Relaxed crystal structures

SrCa8Cu7F32 (Pmmm), relaxed in r2SCAN+U:
{"group": "Pmmm", "cell": {"a": 7.781, "b": 7.513, "c": 10.52}, "sites": [["Sr", "1a", 0, 0, 0], ["Cu", "1b", 0.5, 0, 0], ["Cu", "1e", 0, 0.5, 0], ["Cu", "1f", 0.5, 0.5, 0], ["Cu", "1c", 0, 0, 0.5], ["Cu", "1d", 0.5, 0, 0.5], ["Cu", "1g", 0, 0.5, 0.5], ["Cu", "1h", 0.5, 0.5, 0.5], ["Ca", "8A", 0.2561, 0.2512, 0.2549], ["F", "4w", 0.2149, 0, 0.1469], ["F", "4x", 0.3197, 0.5, 0.1264], ["F", "4v", 0.5, 0.1872, 0.125], ["F", "4u", 0, 0.3125, 0.1242], ["F", "4u", 0, 0.1804, 0.3723], ["F", "4v", 0.5, 0.3212, 0.3735], ["F", "4w", 0.3221, 0, 0.3781], ["F", "4x", 0.1782, 0.5, 0.3749]]}

KCa7YCu7F32 (P2), relaxed in r2SCAN+U:
{"group": "P2", "cell": {"a": 6.448, "b": 15.65, "c": 6.451, "beta": 108.44}, "sites": [["K", "1a", 0, -0.0028, 0], ["Cu", "1a", 0, 0.2556, 0], ["Cu", "1a", 0, 0.4986, 0], ["Cu", "1a", 0, 0.747, 0], ["Cu", "1d", 0.5, 0.0047, 0.5], ["Cu", "1d", 0.5, 0.2582, 0.5], ["Cu", "1d", 0.5, 0.5026, 0.5], ["Cu", "1d", 0.5, 0.7442, 0.5], ["Y", "1c", 0.5, 0.1333, 0], ["Ca", "1c", 0.5, 0.3817, 0], ["Ca", "1c", 0.5, 0.6217, 0], ["Ca", "1c", 0.5, 0.8603, 0], ["Ca", "1b", 0, 0.1306, 0.5], ["Ca", "1b", 0, 0.3785, 0.5], ["Ca", "1b", 0, 0.6219, 0.5], ["Ca", "1b", 0, 0.8638, 0.5], ["F", "2e", 0.1503, 0.1152, 0.8609], ["F", "2e", 0.1459, 0.8827, 0.8573], ["F", "2e", 0.3122, 0.2557, 0.0479], ["F", "2e", 0.067, 0.2562, 0.3098], ["F", "2e", 0.1255, 0.4095, 0.8742], ["F", "2e", 0.1279, 0.5838, 0.8708], ["F", "2e", 0.3097, 0.7392, 0.0584], ["F", "2e", 0.0585, 0.7403, 0.3098], ["F", "2e", 0.8055, 0.0053, 0.5506], ["F", "2e", 0.5473, 0.0123, 0.8112], ["F", "2e", 0.6123, 0.1683, 0.3656], ["F", "2e", 0.6252, 0.3433, 0.3688], ["F", "2e", 0.8067, 0.4985, 0.5512], ["F", "2e", 0.5547, 0.4997, 0.8073], ["F", "2e", 0.6264, 0.6553, 0.3737], ["F", "2e", 0.6191, 0.8351, 0.3782]]}

Ca8PbCu7F32 (Cmmm), relaxed in r2SCAN+U:
{"group": "Cmmm", "cell": {"a": 7.539, "b": 10.483, "c": 15.7}, "sites": [["Pb", "2a", 0, 0, 0], ["Cu", "4k", 0, 0, 0.2598], ["Cu", "2d", 0, 0, 0.5], ["Cu", "2b", 0.5, 0, 0], ["Cu", "4l", 0, 0.5, 0.2566], ["Cu", "2c", 0.5, 0, 0.5], ["Ca", "8m", 0.25, 0.25, 0.1385], ["Ca", "8m", 0.25, 0.25, 0.3794], ["F", "8n", 0, 0.1416, 0.1146], ["F", "8n", 0, 0.1268, 0.4132], ["F", "8n", 0, 0.3775, 0.1669], ["F", "8n", 0, 0.3729, 0.3438], ["F", "16r", 0.1826, 0.1262, 0.2597], ["F", "8p", 0.3166, 0.1269, 0], ["F", "8q", 0.3201, 0.127, 0.5]]}

Ca8PbCu7F32 (Cmmm), relaxed in HSE06:
{"group": "Cmmm", "cell": {"a": 7.585, "b": 10.545, "c": 15.879}, "sites": [["Pb", "2a", 0, 0, 0], ["Cu", "4k", 0, 0, 0.2608], ["Cu", "2d", 0, 0, 0.5], ["Cu", "2b", 0.5, 0, 0], ["Cu", "4l", 0, 0.5, 0.2575], ["Cu", "2c", 0.5, 0, 0.5], ["Ca", "8m", 0.25, 0.25, 0.1395], ["Ca", "8m", 0.25, 0.25, 0.3797], ["F", "8n", 0, 0.1437, 0.1128], ["F", "8n", 0, 0.1267, 0.4144], ["F", "8n", 0, 0.3773, 0.1693], ["F", "8n", 0, 0.373, 0.3434], ["F", "16r", 0.1802, 0.1262, 0.2603], ["F", "8p", 0.3174, 0.1254, 0], ["F", "8q", 0.3219, 0.127, 0.5]]}

TlCa7YCu7F32 (P2), relaxed in r2SCAN+U:
{"group": "P2", "cell": {"a": 6.431, "b": 16.705, "c": 6.435, "beta": 108.36}, "sites": [["Tl", "1a", 0, 0.0029, 0], ["Cu", "1a", 0, 0.2637, 0], ["Cu", "1a", 0, 0.4985, 0], ["Cu", "1a", 0, 0.7276, 0], ["Cu", "1d", 0.5, 0.048, 0.5], ["Cu", "1d", 0.5, 0.2736, 0.5], ["Cu", "1d", 0.5, 0.4989, 0.5], ["Cu", "1d", 0.5, 0.7281, 0.5], ["Y", "1c", 0.5, 0.1539, 0], ["Ca", "1c", 0.5, 0.3866, 0], ["Ca", "1c", 0.5, 0.6123, 0], ["Ca", "1c", 0.5, 0.8361, 0], ["Ca", "1b", 0, 0.1506, 0.5], ["Ca", "1b", 0, 0.3832, 0.5], ["Ca", "1b", 0, 0.6118, 0.5], ["Ca", "1b", 0, 0.8373, 0.5], ["F", "2e", 0.1451, 0.1356, 0.8694], ["F", "2e", 0.1519, 0.8743, 0.8497], ["F", "2e", 0.3115, 0.2703, 0.0461], ["F", "2e", 0.0662, 0.2704, 0.3099], ["F", "2e", 0.1271, 0.4171, 0.8722], ["F", "2e", 0.1264, 0.5807, 0.8728], ["F", "2e", 0.308, 0.7259, 0.055], ["F", "2e", 0.0537, 0.7263, 0.3077], ["F", "2e", 0.8018, 0.043, 0.553], ["F", "2e", 0.5431, 0.0474, 0.8065], ["F", "2e", 0.6159, 0.1914, 0.3645], ["F", "2e", 0.6239, 0.3549, 0.3702], ["F", "2e", 0.8074, 0.4985, 0.5518], ["F", "2e", 0.5548, 0.4998, 0.808], ["F", "2e", 0.6277, 0.646, 0.3728], ["F", "2e", 0.6235, 0.8113, 0.3765]]}

KCa8Cu7F32 (Cmmm), relaxed in r2SCAN+U:
{"group": "Cmmm", "cell": {"a": 7.486, "b": 10.477, "c": 16.005}, "sites": [["K", "2a", 0, 0, 0], ["Cu", "4k", 0, 0, 0.2603], ["Cu", "2d", 0, 0, 0.5], ["Cu", "2b", 0.5, 0, 0], ["Cu", "4l", 0, 0.5, 0.2603], ["Cu", "2c", 0.5, 0, 0.5], ["Ca", "8m", 0.25, 0.25, 0.1467], ["Ca", "8m", 0.25, 0.25, 0.3815], ["F", "8n", 0, 0.1473, 0.1154], ["F", "8n", 0, 0.1269, 0.4148], ["F", "8n", 0, 0.3792, 0.1715], ["F", "8n", 0, 0.373, 0.346], ["F", "16r", 0.1828, 0.1263, 0.2633], ["F", "8p", 0.3331, 0.1196, 0], ["F", "8q", 0.3197, 0.1272, 0.5]]}

SrCa7PbCu7F32 (P2), relaxed in r2SCAN+U:
{"group": "P2", "cell": {"a": 6.488, "b": 15.787, "c": 6.486, "beta": 108.51}, "sites": [["Pb", "1a", 0, -0.0004, 0], ["Cu", "1a", 0, 0.255, 0], ["Cu", "1a", 0, 0.5043, 0], ["Cu", "1a", 0, 0.7423, 0], ["Cu", "1d", 0.5, -0.0005, 0.5], ["Cu", "1d", 0.5, 0.2544, 0.5], ["Cu", "1d", 0.5, 0.5078, 0.5], ["Cu", "1d", 0.5, 0.7462, 0.5], ["Ca", "1c", 0.5, 0.1352, 0], ["Sr", "1c", 0.5, 0.3803, 0], ["Ca", "1c", 0.5, 0.625, 0], ["Ca", "1c", 0.5, 0.8632, 0], ["Ca", "1b", 0, 0.1385, 0.5], ["Ca", "1b", 0, 0.3806, 0.5], ["Ca", "1b", 0, 0.6234, 0.5], ["Ca", "1b", 0, 0.8631, 0.5], ["F", "2e", 0.1428, 0.1122, 0.8562], ["F", "2e", 0.1432, 0.8868, 0.8574], ["F", "2e", 0.3084, 0.2536, 0.0699], ["F", "2e", 0.0411, 0.259, 0.3038], ["F", "2e", 0.1127, 0.4169, 0.8648], ["F", "2e", 0.1244, 0.5902, 0.8704], ["F", "2e", 0.3077, 0.7427, 0.0558], ["F", "2e", 0.0564, 0.7427, 0.3078], ["F", "2e", 0.8091, -0.0008, 0.5574], ["F", "2e", 0.5561, 0.0002, 0.8098], ["F", "2e", 0.6261, 0.1657, 0.3807], ["F", "2e", 0.6358, 0.3421, 0.3869], ["F", "2e", 0.8022, 0.5034, 0.5379], ["F", "2e", 0.5662, 0.5079, 0.8067], ["F", "2e", 0.6273, 0.6598, 0.3729], ["F", "2e", 0.6221, 0.8349, 0.3771]]}

Ca8PbCu7F32 (Cmmm), relaxed in PBEsol:
{"group": "Cmmm", "cell": {"a": 7.534, "b": 10.429, "c": 15.786}, "sites": [["Pb", "2a", 0, 0, 0], ["Cu", "4k", 0, 0, 0.2605], ["Cu", "2d", 0, 0, 0.5], ["Cu", "2b", 0.5, 0, 0], ["Cu", "4l", 0, 0.5, 0.2575], ["Cu", "2c", 0.5, 0, 0.5], ["Ca", "8m", 0.25, 0.25, 0.1396], ["Ca", "8m", 0.25, 0.25, 0.3797], ["F", "8n", 0, 0.1444, 0.1129], ["F", "8n", 0, 0.1275, 0.4142], ["F", "8n", 0, 0.3768, 0.1691], ["F", "8n", 0, 0.3721, 0.3436], ["F", "16r", 0.1805, 0.1272, 0.2602], ["F", "8p", 0.3166, 0.1264, 0], ["F", "8q", 0.3216, 0.128, 0.5]]}

Ca8PbCu7F32 (P2), relaxed in r2SCAN+U:
{"group": "P2", "cell": {"a": 6.458, "b": 15.659, "c": 6.467, "beta": 108.32}, "sites": [["Ca", "1a", 0, -0.003, 0], ["Cu", "1a", 0, 0.2632, 0], ["Cu", "1a", 0, 0.5038, 0], ["Cu", "1a", 0, 0.7446, 0], ["Cu", "1d", 0.5, -0.0105, 0.5], ["Cu", "1d", 0.5, 0.2607, 0.5], ["Cu", "1d", 0.5, 0.504, 0.5], ["Cu", "1d", 0.5, 0.7464, 0.5], ["Pb", "1c", 0.5, 0.1338, 0], ["Ca", "1c", 0.5, 0.3835, 0], ["Ca", "1c", 0.5, 0.6245, 0], ["Ca", "1c", 0.5, 0.8653, 0], ["Ca", "1b", 0, 0.1369, 0.5], ["Ca", "1b", 0, 0.3823, 0.5], ["Ca", "1b", 0, 0.6248, 0.5], ["Ca", "1b", 0, 0.8673, 0.5], ["F", "2e", 0.1113, 0.1053, 0.8517], ["F", "2e", 0.1375, 0.8949, 0.8584], ["F", "2e", 0.309, 0.2639, 0.066], ["F", "2e", 0.0425, 0.262, 0.3041], ["F", "2e", 0.1277, 0.4168, 0.8736], ["F", "2e", 0.1271, 0.5906, 0.8731], ["F", "2e", 0.3079, 0.7446, 0.0549], ["F", "2e", 0.0551, 0.7448, 0.3075], ["F", "2e", 0.8062, -0.0028, 0.5457], ["F", "2e", 0.5841, -0.0103, 0.8127], ["F", "2e", 0.6359, 0.1707, 0.3925], ["F", "2e", 0.6291, 0.3475, 0.3745], ["F", "2e", 0.8069, 0.5036, 0.5534], ["F", "2e", 0.552, 0.5036, 0.8065], ["F", "2e", 0.6269, 0.6593, 0.3726], ["F", "2e", 0.6235, 0.8357, 0.3771]]}

Ca8PbCu7F32 (P1), relaxed in r2SCAN+U:
{"group": "P1", "cell": {"a": 6.466, "b": 15.64, "c": 6.465, "alpha": 89.96, "beta": 108.16, "gamma": 90.08}, "sites": [["Ca", "1a", 0.05, 0.997, 0.05], ["Cu", "1a", 0.0143, 0.2631, 0.0116], ["Cu", "1a", 0.0129, 0.5037, 0.0108], ["Cu", "1a", 0.0144, 0.7449, 0.0108], ["Cu", "1a", 0.5219, 0.9893, 0.5074], ["Cu", "1a", 0.5077, 0.2604, 0.5048], ["Cu", "1a", 0.5123, 0.5039, 0.5102], ["Cu", "1a", 0.5112, 0.7464, 0.5076], ["Pb", "1a", 0.5192, 0.1334, 0.0031], ["Ca", "1a", 0.5124, 0.3833, 0.0099], ["Ca", "1a", 0.5132, 0.6246, 0.0097], ["Ca", "1a", 0.5175, 0.8655, 0.0055], ["Ca", "1a", 0.0085, 0.1366, 0.5136], ["Ca", "1a", 0.0119, 0.3822, 0.511], ["Ca", "1a", 0.013, 0.6247, 0.5102], ["Ca", "1a", 0.0119, 0.8674, 0.5134], ["F", "1a", 0.1311, 0.1011, 0.8627], ["F", "1a", 0.9075, 0.1075, 0.1592], ["F", "1a", 0.1536, 0.897, 0.8703], ["F", "1a", 0.8784, 0.8944, 0.1522], ["F", "1a", 0.3225, 0.2626, 0.0755], ["F", "1a", 0.7054, 0.2649, 0.9438], ["F", "1a", 0.0558, 0.2628, 0.3152], ["F", "1a", 0.9715, 0.2606, 0.7074], ["F", "1a", 0.1398, 0.4161, 0.8849], ["F", "1a", 0.884, 0.4173, 0.1376], ["F", "1a", 0.1407, 0.5904, 0.8833], ["F", "1a", 0.8859, 0.5908, 0.1369], ["F", "1a", 0.3218, 0.7452, 0.0644], ["F", "1a", 0.7066, 0.7443, 0.9546], ["F", "1a", 0.0687, 0.7448, 0.318], ["F", "1a", 0.9596, 0.745, 0.7034], ["F", "1a", 0.8229, 0.9987, 0.5413], ["F", "1a", 0.2118, 0.9953, 0.4518], ["F", "1a", 0.5985, 0.9894, 0.8166], ["F", "1a", 0.4413, 0.99, 0.1947], ["F", "1a", 0.6456, 0.1705, 0.3985], ["F", "1a", 0.373, 0.17, 0.6126], ["F", "1a", 0.6411, 0.3474, 0.3844], ["F", "1a", 0.3824, 0.347, 0.6353], ["F", "1a", 0.8189, 0.5037, 0.5639], ["F", "1a", 0.2057, 0.5034, 0.4572], ["F", "1a", 0.564, 0.5034, 0.8166], ["F", "1a", 0.4606, 0.5036, 0.2039], ["F", "1a", 0.6407, 0.6596, 0.3818], ["F", "1a", 0.3863, 0.6588, 0.6365], ["F", "1a", 0.6356, 0.8362, 0.3865], ["F", "1a", 0.3874, 0.8349, 0.6319]]}
